Relaxed structures from a DFT study of one CH4 molecule in organosilicate glass (SiCOH) with one methyl group to each Si (modelled as Si22C22O33H66)

They can include metastable forms, forms that only their symmetry keeps from distorting, and reference structures, such as a clean host or a free molecule. Many lattices were held, and may come from another functional. Learned potentials proposed many of the starting structures, and made any amorphous part.

A cell of the film with one added CH4 (23 C, 70 H, 33 O and 22 Si atoms), relaxed in r2SCAN+rVV10:
148
Lattice="12.3945 -0.1529 0.0934 -0.1521 12.0076 0.1371 0.0972 0.1353 11.3159" pbc="T T T"
H 4.513 3.74 0.126
H 5.018 2.051 0.266
H 11.83 2.723 0.337
H 11.336 10.91 0.291
H 5.059 10.085 0.442
C 5.391 11.127 0.361
H 1.117 0.73 0.477
H 6.202 3.355 0.465
Si 0.081 5.233 0.498
Si 7.234 11.252 0.49
H 7.629 1.669 0.662
C 5.171 3.055 0.671
C 5.695 6.865 0.788
H 4.644 6.579 0.922
H 2.532 1.626 1.036
H 9.198 3.45 1.017
H 9.779 7.216 0.962
H 8.444 5.048 1.121
C 9.161 8.113 1.071
H 2.431 11.864 1.096
C 1.945 0.715 1.191
C 0.755 8.743 1.157
H 1.199 9.743 1.181
H 4.914 11.701 1.163
O 1.5 4.979 1.258
H 6.315 6.106 1.277
H 5.847 7.808 1.327
H 12.096 8.685 1.529
H 9.762 8.872 1.582
C 8.861 4.225 1.714
O 11.383 5.494 1.726
H 8.327 7.879 1.74
H 1.249 8.136 1.924
O 7.67 10.858 2.013
H 8.06 3.813 2.333
H 3.861 8.903 2.447
Si 4.775 3.153 2.465
O 3.315 3.817 2.689
Si 10.271 4.837 2.723
Si 2.148 4.921 2.735
H 9.199 1.539 2.79
Si 1.294 0.651 2.913
O 2.764 6.364 3.109
O 4.716 1.685 3.171
O 0.474 2.018 3.207
O 5.883 4.057 3.244
O 9.987 10.591 3.248
O 0.14 11.399 3.213
Si 8.471 11.196 3.376
C 3.978 8.877 3.535
C 8.659 0.999 3.574
H 7.645 1.41 3.638
O 10.947 3.611 3.557
H 11.58 8.05 3.612
O 9.826 5.995 3.767
H 4.981 9.249 3.769
O 1.052 4.511 3.853
O 2.504 0.468 3.993
H 3.244 9.569 3.966
Si 11.365 10.475 4.12
Si 12.378 3.14 4.176
Si 3.732 7.161 4.152
O 5.16 6.383 4.262
C 11.851 8.723 4.43
Si 3.875 1.182 4.488
H 9.175 1.213 4.516
Si 5.973 5.017 4.549
H 0.538 8.802 4.498
O 7.692 10.434 4.591
O 8.266 7.866 4.729
O 7.518 5.333 4.824
Si 8.786 6.345 4.963
H 5.077 11.173 5.004
H 11.357 8.35 5.331
O 3.449 2.484 5.378
C 4.932 0.037 5.456
O 11.101 11.252 5.544
O 3.039 7.154 5.618
Si 7.971 9.2 5.614
H 5.855 0.544 5.76
O 5.37 4.249 5.843
C 12.217 2.721 5.954
H 11.497 1.905 6.074
H 0.217 6.142 6.152
H 5.641 8.655 6.187
H 0.787 2.539 6.256
H 8.614 2.933 6.534
Si 4.032 3.549 6.465
H 11.882 3.577 6.546
O 9.316 9.525 6.475
H 4.267 11.695 6.493
C 9.55 6.159 6.627
O 2.913 4.699 6.695
C 6.544 8.943 6.736
H 8.733 0.449 6.81
H 9.972 5.159 6.761
H 10.346 6.891 6.784
Si 2.532 6.271 6.893
Si 10.319 10.742 6.884
C 0.717 6.461 7.073
H 3.734 9.695 7.209
H 0.454 7.509 7.254
H 6.319 9.837 7.327
H 7.532 4.049 7.393
H 8.809 6.318 7.419
H 6.774 8.144 7.447
C 9.491 0.089 7.513
C 8.12 3.14 7.486
H 7.463 2.307 7.743
H 10.1 0.944 7.819
H 5.043 1.768 7.802
H 0.324 5.875 7.911
H 2.086 9.697 7.86
O 11.436 10.156 7.909
C 4.408 2.634 8.018
C 3.147 9.672 8.131
O 3.338 6.815 8.198
H 8.873 3.258 8.269
H 6.242 5.734 8.308
H 3.478 2.259 8.459
H 8.814 11.715 8.534
H 3.369 10.578 8.706
H 4.92 3.245 8.763
Si 3.544 8.159 9.101
C 6.089 5.574 9.382
H 5.092 5.141 9.5
Si 11.368 9.755 9.486
O 5.073 8.202 9.636
H 6.832 4.85 9.731
O 9.995 8.926 9.734
O 0.258 8.962 9.665
O 7.658 7.806 10.057
H 0.458 3.582 10.161
H -0.039 11.986 10.218
H 7.831 1.397 10.259
Si 6.17 7.176 10.294
H 10.589 11.927 10.323
H 11.146 3.871 10.42
O 2.587 8.027 10.414
C 11.441 11.274 10.534
Si 8.715 8.837 10.732
H 5.127 11.644 10.714
O 0.365 6.611 10.794
Si 1.018 8.105 10.818
O 8.038 10.32 10.791
C 12.076 3.707 10.975
C 8.119 1.074 11.266
H 9.213 1.103 11.332

A cell of the film with one added CH4 (23 C, 70 H, 33 O and 22 Si atoms), relaxed in r2SCAN+rVV10:
148
Lattice="12.3945 -0.1529 0.0934 -0.1521 12.0076 0.1371 0.0972 0.1353 11.3159" pbc="T T T"
H 4.496 3.783 0.142
H 4.961 2.081 0.274
H 11.244 10.915 0.331
H 11.986 2.751 0.402
C 5.294 11.03 0.433
H 1.131 0.677 0.47
H 6.178 3.355 0.461
Si 0.153 5.277 0.489
H 4.961 9.99 0.516
Si 7.138 11.166 0.507
H 7.518 1.59 0.676
C 5.143 3.081 0.678
C 5.709 6.753 0.783
H 4.658 6.469 0.922
H 9.82 7.233 0.943
H 2.534 1.598 1.021
H 9.246 3.407 0.997
H 8.508 5.015 0.997
C 9.159 8.098 1.056
H 2.439 11.835 1.143
C 1.947 0.691 1.198
C 0.682 8.779 1.168
H 1.069 9.802 1.203
H 4.842 11.605 1.249
O 1.569 5.113 1.28
H 6.332 5.983 1.251
H 5.868 7.684 1.34
H 12.02 8.657 1.543
C 8.895 4.219 1.644
H 9.721 8.884 1.571
O 11.412 5.5 1.687
H 8.338 7.819 1.725
H 1.213 8.193 1.926
O 7.637 10.789 2.016
H 8.072 3.844 2.257
Si 4.77 3.178 2.478
H 3.952 8.906 2.512
H 9.17 1.504 2.717
O 3.343 3.9 2.729
Si 10.279 4.864 2.671
Si 2.17 4.997 2.771
Si 1.267 0.687 2.908
O 0.468 2.079 3.145
O 4.666 1.699 3.158
O 2.761 6.431 3.206
O 0.085 11.46 3.225
O 5.922 4.024 3.262
O 9.95 10.585 3.267
Si 8.429 11.181 3.369
C 8.605 0.995 3.504
H 7.59 1.41 3.519
O 10.936 3.662 3.555
C 4.06 8.891 3.602
O 9.807 6.05 3.674
H 11.595 8.096 3.662
O 1.045 4.554 3.844
H 5.062 9.262 3.839
O 2.452 0.517 4.019
H 3.323 9.588 4.017
Si 12.373 3.179 4.148
Si 11.33 10.518 4.141
Si 3.793 7.18 4.219
O 5.196 6.357 4.264
Si 3.844 1.207 4.491
H 9.091 1.248 4.452
C 11.855 8.782 4.472
H 0.543 8.886 4.537
Si 6.017 4.998 4.558
O 7.651 10.452 4.606
O 8.262 7.891 4.724
O 7.561 5.332 4.817
Si 8.811 6.373 4.914
H 5.014 11.173 4.994
C 4.899 0.047 5.443
O 3.462 2.517 5.389
H 11.37 8.411 5.379
Si 7.949 9.214 5.621
O 11.048 11.311 5.553
H 5.838 0.539 5.724
O 3.158 7.171 5.712
C 12.233 2.726 5.919
O 5.43 4.233 5.862
H 11.483 1.938 6.043
H 0.294 6.145 6.079
H 0.798 2.499 6.192
H 5.634 8.611 6.22
Si 4.087 3.545 6.489
H 11.951 3.587 6.532
O 9.283 9.571 6.487
H 4.246 11.724 6.495
C 9.62 6.181 6.551
H 10.057 5.184 6.659
H 10.41 6.919 6.71
H 8.697 0.568 6.788
O 2.989 4.707 6.759
C 6.535 8.928 6.753
Si 2.575 6.272 6.944
Si 10.261 10.81 6.893
C 0.751 6.443 7.029
H 0.478 7.487 7.224
H 3.745 9.65 7.19
H 6.295 9.823 7.337
H 8.889 6.313 7.357
C 9.427 0.17 7.502
H 6.796 8.144 7.471
H 10.055 1 7.84
H 5.267 1.844 7.788
H 0.323 5.838 7.835
H 2.137 9.777 7.925
O 11.375 10.246 7.935
C 4.486 2.58 8.007
H 8.408 3.612 8.106
C 3.208 9.691 8.14
H 3.598 2.029 8.339
H 10.162 3.416 8.339
H 6.286 5.693 8.273
O 3.284 6.823 8.298
H 8.72 11.798 8.506
H 3.518 10.596 8.675
H 4.835 3.198 8.834
C 9.221 3.668 8.833
H 9.281 4.685 9.227
Si 3.546 8.19 9.15
C 6.05 5.533 9.332
H 5.024 5.161 9.381
Si 11.313 9.795 9.498
H 9.038 2.966 9.646
H 6.724 4.762 9.716
O 5.076 8.176 9.686
O 9.948 8.941 9.715
O 0.216 9.013 9.665
O 7.664 7.717 10.055
H 7.592 1.311 10.273
H 0.708 3.56 10.273
Si 6.165 7.107 10.289
H 11.374 3.803 10.372
H 10.497 11.937 10.366
H 12.263 11.871 10.371
O 2.572 8.149 10.456
C 11.356 11.293 10.578
Si 8.679 8.798 10.722
O 0.391 6.652 10.771
Si 0.992 8.169 10.821
O 7.929 10.245 10.788
H 5.006 11.554 10.799
C 12.26 3.7 11.004
H 9.06 1.052 11.234
C 7.966 0.999 11.254

A cell of the film with one added CH4 (23 C, 70 H, 33 O and 22 Si atoms), relaxed in r2SCAN+rVV10:
148
Lattice="12.3945 -0.1529 0.0934 -0.1521 12.0076 0.1371 0.0972 0.1353 11.3159" pbc="T T T"
H 4.539 3.684 0.244
H 5.205 9.989 0.284
H 11.583 10.7 0.25
C 5.504 11.043 0.258
H 1.087 0.801 0.437
H 5.013 1.992 0.434
Si 7.344 11.214 0.415
H 11.602 2.647 0.494
H 7.691 1.644 0.575
H 6.213 3.283 0.64
Si -0.038 5.129 0.573
C 5.173 3.002 0.822
C 5.844 6.649 0.765
H 4.81 6.302 0.886
H 9.809 7.148 0.915
H 2.626 0.144 1.019
H 2.335 1.897 1.039
C 9.225 8.068 1.016
H 1.386 9.615 1.018
H 8.466 5.012 1.115
C 0.865 8.652 1.062
H 4.996 11.56 1.08
C 1.87 0.918 1.192
H 9.124 3.376 1.244
O 1.417 4.841 1.254
H 6.495 5.957 1.308
H 5.917 7.624 1.262
H 12.222 8.693 1.44
H 9.855 8.808 1.52
H 8.386 7.872 1.691
C 8.793 4.243 1.824
O 11.342 5.448 1.851
H 1.324 8.056 1.855
O 7.766 10.825 1.945
H 3.995 8.781 2.167
H 7.936 3.948 2.433
H 9.555 1.406 2.543
Si 4.721 3.134 2.601
Si 2.059 4.861 2.738
O 3.235 3.763 2.767
Si 10.172 4.9 2.849
Si 1.145 0.786 2.879
O 2.658 6.328 3.041
O 0.145 2.044 3.147
O 0.151 11.409 3.122
C 3.864 8.885 3.248
C 8.92 1.012 3.343
H 7.962 1.543 3.317
O 4.679 1.675 3.33
O 10.032 10.483 3.264
Si 8.564 11.202 3.301
O 5.775 4.087 3.394
H 3.004 9.543 3.418
H 11.805 8.053 3.541
H 4.756 9.376 3.651
O 10.783 3.739 3.817
O 0.948 4.478 3.841
O 9.699 6.133 3.79
O 2.287 0.76 4.033
Si 3.599 7.237 4.017
Si 11.441 10.446 4.086
Si 12.244 3.154 4.23
O 5.021 6.477 4.241
H 9.414 1.262 4.287
C 11.953 8.709 4.403
Si 3.743 1.196 4.594
Si 5.848 5.143 4.626
H 0.608 8.805 4.618
O 7.718 10.591 4.559
O 8.213 8.017 4.817
O 7.389 5.498 4.866
Si 8.682 6.476 5.012
H 5.284 11.46 5.081
H 11.349 8.302 5.22
H 6.439 2.168 5.32
O 2.852 7.391 5.453
O 11.236 11.237 5.513
O 3.525 2.471 5.581
Si 7.963 9.396 5.642
C 4.377 11.785 5.599
H 3.687 10.938 5.653
H 7.442 0.857 5.968
C 12.269 2.667 5.996
O 5.244 4.464 5.971
C 7.137 1.894 6.111
H 8.003 2.557 6.056
H 0.022 6.284 6.08
H 11.474 1.943 6.193
H 0.832 2.351 6.151
H 5.619 8.957 6.227
O 2.672 4.861 6.278
H 4.81 0.047 6.484
Si 3.859 3.769 6.492
O 9.305 9.731 6.501
H 12.131 3.535 6.648
C 9.431 6.213 6.671
Si 2.366 6.415 6.671
H 9.806 5.189 6.778
C 6.529 9.23 6.771
H 10.256 6.903 6.866
Si 10.476 10.792 6.886
H 9.354 0.886 6.966
C 0.571 6.628 6.963
H 6.656 2.011 7.084
H 0.316 7.678 7.137
H 6.341 10.161 7.316
H 8.683 6.381 7.455
H 6.725 8.455 7.519
C 9.931 0.243 7.633
H 4.043 9.88 7.703
H 0.231 6.055 7.832
O 11.547 10.025 7.847
O 3.277 6.772 7.971
H 2.3 9.696 7.978
H 10.717 0.851 8.091
C 3.93 3.264 8.26
H 6.559 5.403 8.338
C 3.287 9.613 8.443
H 3.064 2.629 8.479
H 4.833 2.698 8.509
H 9.108 11.906 8.566
H 3.877 4.141 8.91
Si 3.572 7.914 9.094
H 3.336 10.346 9.257
C 6.611 5.301 9.429
Si 11.48 9.609 9.421
O 5.102 7.746 9.583
O 0.344 8.77 9.582
H 5.875 4.551 9.723
H 7.603 4.911 9.684
O 10.081 8.825 9.674
O 7.695 7.801 10.016
H 7.878 1.355 10.176
H 0.136 11.811 10.154
H 0.201 3.433 10.272
Si 6.337 6.928 10.27
O 2.586 7.627 10.364
H 10.766 11.768 10.374
C 11.623 11.101 10.504
H 10.914 3.797 10.579
H 5.242 11.597 10.627
Si 8.797 8.792 10.673
O 8.184 10.304 10.719
O 0.233 6.486 10.839
Si 1.038 7.902 10.771
C 11.856 3.607 11.105
C 8.188 1.049 11.182
H 9.282 1.106 11.226

A cell of the film with one added CH4 (23 C, 70 H, 33 O and 22 Si atoms), relaxed in r2SCAN+rVV10:
148
Lattice="12.3945 -0.1529 0.0934 -0.1521 12.0076 0.1371 0.0972 0.1353 11.3159" pbc="T T T"
H 9.002 0.72 0.109
H 4.443 3.618 0.224
H 5.019 9.747 0.339
C 5.331 10.797 0.337
H 11.118 10.851 0.272
H 4.903 1.918 0.378
H 1.015 0.935 0.519
H 6.127 3.191 0.537
Si 7.167 10.962 0.533
H 7.476 1.401 0.683
O 0.364 7.276 0.652
C 1.679 9.793 0.71
C 5.093 2.923 0.766
Si 0.185 5.665 0.754
C 5.867 6.462 0.841
H 2.663 0.494 0.996
H 4.827 6.154 1.009
H 9.772 6.946 0.982
H 8.579 4.644 1.056
C 9.249 7.9 1.087
H 0.832 10.327 1.145
H 2.085 2.158 1.211
H 9.369 3.074 1.218
H 4.807 11.313 1.151
C 1.797 1.103 1.266
H 6.52 5.723 1.317
O 1.528 5.001 1.398
H 6.012 7.411 1.372
H 9.956 8.608 1.529
H 2.335 9.487 1.532
C 8.936 3.905 1.784
H 8.44 7.768 1.811
O 11.355 5.282 1.868
O 7.568 10.584 2.072
H 8.078 3.539 2.352
H 4.409 8.672 2.443
Si 4.735 3.035 2.569
H 9.084 1.313 2.722
O 3.339 3.818 2.838
Si 10.215 4.69 2.848
Si 2.168 4.92 2.881
Si 1.162 0.713 2.954
H 12.13 8.233 3.005
O -0.005 11.458 3.047
O 4.592 1.559 3.244
O 2.782 6.361 3.271
O 9.919 10.425 3.262
O 5.922 3.83 3.357
Si 8.395 10.992 3.404
C 8.565 0.804 3.539
O 0.34 1.993 3.494
C 4.314 8.735 3.531
H 7.552 1.217 3.609
O 9.609 5.92 3.715
H 3.54 9.477 3.759
O 10.887 3.644 3.897
H 5.271 9.099 3.92
O 2.372 0.344 3.99
O 1.042 4.501 3.96
C 12.013 8.638 4.016
Si 11.377 10.362 3.991
Si 3.878 7.095 4.228
Si 12.358 3.175 4.414
O 5.195 6.152 4.358
H 0.595 8.751 4.419
Si 3.73 1.045 4.541
H 9.103 1.061 4.458
H 11.329 7.975 4.556
Si 5.97 4.775 4.679
O 7.663 10.261 4.665
O 8.07 7.663 4.884
O 7.501 5.076 5.042
Si 8.704 6.176 5.037
H 4.955 11.049 5.104
O 3.293 2.339 5.438
O 11.237 10.987 5.502
O 3.233 7.259 5.711
Si 7.966 9.054 5.715
C 4.595 11.903 5.682
H 5.629 0.423 5.928
O 5.301 3.995 5.938
H 0.307 6.397 5.944
C 12.301 2.829 6.216
H 11.434 2.196 6.432
H 0.808 2.446 6.433
O 2.813 4.718 6.44
O 9.415 9.316 6.419
Si 3.849 3.468 6.471
H 5.707 8.577 6.527
H 4.026 11.527 6.538
C 9.653 6.014 6.601
H 8.884 0.325 6.656
H 10.107 5.021 6.679
H 10.442 6.767 6.67
H 12.224 3.743 6.809
Si 2.559 6.278 6.83
Si 10.415 10.533 6.833
C 0.76 6.628 6.913
C 6.635 8.955 6.97
H 0.572 7.686 7.131
H 3.869 9.48 7.369
H 6.425 9.925 7.433
H 8.996 6.154 7.467
C 9.429 11.929 7.535
H 0.253 6.037 7.681
H 10.209 0.743 7.754
H 6.928 8.269 7.771
O 11.483 9.973 7.928
H 2.239 9.562 8.055
C 3.957 2.729 8.158
O 3.332 6.564 8.234
H 3.201 1.942 8.259
H 8.716 3.144 8.258
H 6.537 5.421 8.324
C 3.301 9.444 8.3
H 4.938 2.285 8.351
H 8.835 11.567 8.384
H 10.482 3.248 8.485
H 3.762 3.473 8.935
H 3.604 10.298 8.917
C 9.513 3.373 8.97
Si 3.6 7.859 9.192
H 9.411 4.406 9.304
H 5.333 4.744 9.419
C 6.309 5.233 9.38
Si 11.376 9.624 9.518
O 5.117 7.792 9.75
O 10.026 8.746 9.742
H 9.445 2.702 9.827
H 7.054 4.53 9.765
H 0.912 5.129 9.818
O 0.298 8.901 9.797
H 11.582 5.391 9.978
O 7.733 7.539 10.096
H 10.496 11.814 10.201
H 7.753 1.089 10.296
Si 6.289 6.809 10.341
O 2.573 7.718 10.448
H 12.257 11.749 10.372
C 12.394 4.889 10.513
C 11.331 11.181 10.514
H 12.144 3.826 10.596
H 5.1 11.366 10.701
Si 8.762 8.608 10.761
O 8.028 10.063 10.841
Si 1.263 8.473 11.043
C 8.009 0.799 11.32
H 2.335 10.628 11.395

A cell of the film with one added CH4 (23 C, 70 H, 33 O and 22 Si atoms), relaxed in r2SCAN+rVV10:
148
Lattice="12.3945 -0.1529 0.0934 -0.1521 12.0076 0.1371 0.0972 0.1353 11.3159" pbc="T T T"
H 9.007 0.72 0.104
H 4.441 3.607 0.22
H 5.023 9.744 0.336
C 5.335 10.794 0.333
H 11.139 10.854 0.265
H 4.905 1.909 0.378
H 0.993 0.966 0.515
H 6.126 3.185 0.534
Si 7.171 10.96 0.528
H 7.478 1.401 0.672
O 0.378 7.303 0.685
C 1.692 9.822 0.697
C 5.092 2.915 0.764
Si 0.184 5.692 0.769
C 5.865 6.443 0.831
H 2.638 0.509 0.986
H 4.826 6.129 0.992
H 9.755 6.938 0.988
H 8.57 4.648 1.058
C 9.235 7.894 1.089
H 0.846 10.358 1.13
H 4.812 11.31 1.147
H 2.072 2.174 1.219
H 9.371 3.083 1.219
C 1.777 1.121 1.264
H 6.519 5.708 1.311
O 1.521 5.009 1.406
H 6.002 7.392 1.363
H 9.943 8.6 1.536
H 2.354 9.53 1.519
C 8.935 3.913 1.786
H 8.422 7.766 1.809
O 11.351 5.305 1.877
O 7.57 10.583 2.067
H 8.081 3.541 2.357
H 4.4 8.67 2.448
Si 4.733 3.032 2.566
H 9.08 1.308 2.719
O 3.341 3.823 2.831
Si 1.144 0.713 2.95
Si 10.21 4.703 2.85
Si 2.164 4.918 2.886
H 12.135 8.23 2.979
O -0.011 11.45 3.035
O 4.582 1.559 3.245
O 2.771 6.358 3.289
O 9.916 10.414 3.264
O 5.921 3.824 3.355
Si 8.394 10.986 3.403
C 8.567 0.798 3.539
O 0.311 1.982 3.499
C 4.303 8.735 3.535
H 7.555 1.211 3.618
O 9.595 5.926 3.721
H 3.524 9.472 3.761
O 10.881 3.655 3.898
H 5.256 9.106 3.925
O 2.357 0.346 3.982
O 1.041 4.485 3.961
C 12.015 8.625 3.994
Si 11.379 10.347 3.982
Si 3.877 7.093 4.233
O 5.199 6.153 4.34
Si 12.346 3.171 4.416
H 0.597 8.734 4.397
Si 3.713 1.046 4.538
H 9.112 1.055 4.454
H 11.331 7.956 4.525
Si 5.962 4.773 4.674
O 7.659 10.254 4.662
O 8.049 7.655 4.903
O 7.492 5.066 5.049
Si 8.691 6.171 5.048
H 4.938 11.052 5.108
O 3.271 2.341 5.432
O 11.251 10.962 5.498
O 3.25 7.249 5.725
Si 7.959 9.055 5.721
C 4.571 11.905 5.685
H 5.602 0.425 5.938
O 5.272 4.004 5.927
H 0.302 6.408 5.924
C 12.285 2.83 6.219
H 11.399 2.226 6.439
H 0.776 2.421 6.436
O 2.786 4.713 6.446
O 9.413 9.31 6.416
Si 3.827 3.468 6.466
H 5.704 8.591 6.542
H 3.997 11.527 6.536
H 8.914 0.329 6.65
C 9.643 6.004 6.609
H 10.098 5.012 6.685
H 10.431 6.758 6.679
H 12.236 3.749 6.809
Si 2.546 6.277 6.833
Si 10.425 10.518 6.83
C 0.751 6.646 6.895
C 6.631 8.977 6.98
H 0.571 7.707 7.1
H 3.857 9.463 7.366
H 6.419 9.954 7.427
H 8.985 6.143 7.475
C 9.453 11.925 7.53
H 10.244 0.731 7.748
H 0.232 6.068 7.665
H 6.924 8.304 7.791
O 11.487 9.95 7.926
H 2.238 9.561 8.072
C 3.948 2.726 8.152
O 3.303 6.552 8.248
H 3.198 1.933 8.256
H 4.933 2.287 8.338
H 8.837 3.082 8.287
H 6.552 5.407 8.314
C 3.301 9.434 8.304
H 8.855 11.571 8.379
H 10.59 3.226 8.58
H 3.753 3.469 8.93
H 3.62 10.286 8.916
C 9.6 3.359 9.018
Si 3.595 7.848 9.197
H 9.469 4.406 9.296
H 5.372 4.702 9.418
C 6.335 5.214 9.372
Si 11.378 9.613 9.519
O 5.117 7.765 9.737
O 10.03 8.734 9.747
H 7.1 4.528 9.752
H 0.917 5.196 9.825
O 0.301 8.894 9.807
H 9.505 2.731 9.904
H 11.586 5.453 9.987
O 7.731 7.534 10.091
H 10.472 11.789 10.202
H 7.762 1.085 10.287
Si 6.294 6.791 10.332
H 12.238 11.763 10.339
C 12.397 4.943 10.516
O 2.58 7.723 10.465
C 11.327 11.177 10.504
H 12.149 3.878 10.581
H 5.103 11.364 10.697
Si 8.759 8.602 10.76
O 8.031 10.059 10.836
Si 1.273 8.486 11.055
C 8.015 0.796 11.313
H 2.34 10.649 11.368

A cell of the film (22 C, 66 H, 33 O and 22 Si atoms), relaxed in r2SCAN+rVV10:
143
Lattice="12.3945 -0.1529 0.0934 -0.1521 12.0076 0.1371 0.0972 0.1353 11.3159" pbc="T T T"
H 4.503 3.753 0.102
H 5.018 2.066 0.239
H 11.83 2.763 0.342
H 11.3 10.918 0.338
H 6.194 3.376 0.438
H 5.026 10.084 0.444
C 5.362 11.125 0.369
H 1.119 0.7 0.47
Si 0.08 5.272 0.494
Si 7.205 11.243 0.496
C 5.166 3.071 0.645
H 7.597 1.658 0.69
C 5.698 6.77 0.75
H 4.65 6.466 0.872
H 2.538 1.591 1.027
H 9.205 3.471 1.028
H 9.77 7.229 0.964
H 8.455 5.071 1.131
C 9.143 8.119 1.073
H 2.426 11.828 1.101
C 1.944 0.684 1.187
O 1.507 5.028 1.243
H 6.326 6.016 1.234
C 0.738 8.776 1.154
H 1.161 9.785 1.179
H 4.888 11.697 1.176
H 5.827 7.709 1.303
H 12.079 8.696 1.534
H 9.734 8.883 1.589
C 8.869 4.248 1.724
O 11.389 5.519 1.733
H 8.307 7.875 1.737
H 1.25 8.176 1.914
O 7.647 10.837 2.015
H 8.068 3.837 2.342
Si 4.77 3.162 2.44
H 3.916 8.904 2.456
O 3.324 3.855 2.666
Si 10.284 4.852 2.731
Si 2.152 4.952 2.72
H 9.157 1.526 2.784
Si 1.29 0.647 2.907
O 4.687 1.684 3.126
O 2.756 6.394 3.116
O 0.494 2.033 3.18
O 5.892 4.033 3.236
O 0.115 11.415 3.229
O 9.965 10.603 3.26
Si 8.441 11.187 3.38
O 10.958 3.612 3.546
C 4.011 8.88 3.547
C 8.606 0.992 3.565
H 7.587 1.397 3.6
H 11.593 8.084 3.645
O 1.058 4.526 3.833
O 9.854 6 3.794
H 5.011 9.249 3.799
O 2.496 0.461 3.991
H 3.271 9.573 3.961
Si 0 3.3 4.064
Si 11.338 10.503 4.143
O 5.163 6.364 4.24
Si 3.748 7.165 4.155
Si 3.874 1.18 4.46
H 9.101 1.227 4.513
Si 5.984 5.004 4.533
C 11.821 8.756 4.476
H 0.5 8.843 4.593
O 7.668 10.413 4.59
O 7.527 5.336 4.792
O 8.319 7.867 4.798
Si 8.802 6.328 4.987
H 5.085 11.175 4.959
C 4.944 0.037 5.415
O 3.464 2.486 5.351
H 11.288 8.376 5.353
O 3.077 7.153 5.632
Si 7.965 9.209 5.646
O 11.065 11.301 5.553
H 5.868 0.544 5.714
O 5.397 4.237 5.836
C 12.253 2.721 5.935
H 11.547 1.893 6.057
H 0.235 6.136 6.098
H 0.831 2.554 6.228
H 5.646 8.591 6.197
Si 4.053 3.538 6.447
H 11.91 3.571 6.532
O 9.274 9.607 6.529
H 4.286 11.692 6.455
O 2.935 4.689 6.681
C 9.514 6.058 6.661
C 6.528 8.933 6.748
H 8.746 0.612 6.808
H 9.845 5.021 6.784
Si 2.541 6.257 6.886
H 10.365 6.715 6.859
Si 10.284 10.829 6.906
C 0.721 6.44 7.031
H 0.457 7.486 7.225
H 3.725 9.644 7.17
H 6.26 9.839 7.303
H 8.763 6.263 7.434
C 9.482 0.214 7.515
H 6.778 8.17 7.491
H 10.125 1.039 7.838
H 5.152 1.807 7.779
H 0.316 5.842 7.854
H 2.105 9.723 7.885
O 11.396 10.253 7.943
C 4.429 2.603 7.988
C 3.175 9.658 8.114
H 6.324 5.724 8.24
O 3.305 6.793 8.217
H 3.515 2.129 8.364
H 8.782 11.852 8.529
H 3.456 10.561 8.666
H 4.842 3.226 8.782
Si 3.538 8.146 9.101
C 6.145 5.549 9.306
H 5.149 5.106 9.393
Si 11.343 9.8 9.506
O 5.067 8.155 9.636
H 6.884 4.825 9.664
O 9.982 8.946 9.741
O 0.243 9.011 9.659
O 7.657 7.797 10.052
H 0.464 3.611 10.166
H 7.796 1.402 10.284
Si 6.182 7.129 10.263
H 11.151 3.903 10.415
O 2.571 8.061 10.41
H 10.543 11.943 10.382
H 12.309 11.869 10.368
C 11.401 11.296 10.585
Si 8.698 8.841 10.733
H 5.098 11.651 10.727
O 0.344 6.653 10.789
Si 1.002 8.146 10.81
O 8.004 10.316 10.788
C 12.078 3.742 10.975
C 8.088 1.07 11.287
H 9.181 1.104 11.352
